Relaxed point defects in GaIn3O6 (R3)

Each is one defect in a periodic cell, named by the atoms that it adds and removes. Nearby atoms may have rearranged, and its site needn't be the most stable one. Unless it was free, the lattice is the bulk crystal's, which may come from another functional.

In in place of one O atom (Ga6In19O35, charge +2, atomic moments summing to 0.8 μB), loosely relaxed in r2SCAN:
60
Lattice="-2.6896 7.7644 -4.7445 -5.3793 6.2115 4.7445 5.3793 6.2115 4.7445" pbc="T T T"
In -2.933 7.88 -3.028
In -1.059 6.828 -1.378
O -0.937 4.498 -1.089
O -3.46 9.069 -1.149
O -0.671 11.012 -1.084
In -2.689 10.911 -0.473
In 0.812 5.693 -0.139
Ga -5.354 12.476 0.21
Ga -0.106 3.014 0.336
Ga -0.048 12.391 0.283
Ga -2.915 7.85 0.434
O 1.009 1.68 1.133
O -1.729 6.467 1.116
O -1.94 9.35 1.079
O -4.343 11.037 1.132
O -1.777 12.25 1.085
O -4.624 14.045 1.133
O -1.808 2.924 1.21
O 1.07 7.496 1.201
O -4.567 7.675 1.231
O 1.005 10.991 1.177
O 0.507 14.028 1.189
O -7.089 12.349 1.283
O 0.692 4.458 1.45
In -2.72 4.748 1.91
In 0.021 9.22 1.909
In -5.428 9.453 2.04
In -2.639 14.014 1.951
In -2.565 10.829 2.543
In -0.055 6.245 2.738
In 2.527 10.801 2.719
In -5.36 15.495 2.698
In -0.036 15.657 2.78
O -1.204 4.713 3.564
O 1.838 5.933 3.615
O -3.499 6.062 3.599
O -0.792 7.997 3.586
O 1.482 9.284 3.612
O -0.739 10.62 3.561
O -2.994 12.608 3.577
O 2.008 12.691 3.598
O -3.475 15.279 3.644
O -0.795 17.404 3.638
O 4.599 8.01 3.677
O -3.874 9.561 3.683
O -1.064 14.128 3.69
O -3.812 18.75 3.735
In 2.609 7.73 4.394
In -2.727 7.852 4.378
In -0.055 12.428 4.372
In -2.715 17.096 4.395
Ga -0.026 9.346 4.996
Ga -2.578 14.06 5.033
O 0.994 7.965 5.933
O -1.747 9.147 5.931
O 0.688 10.973 5.88
O -1.991 15.659 5.943
O -1.661 12.565 5.962
In -2.599 10.851 6.841
In -0.011 12.48 7.469
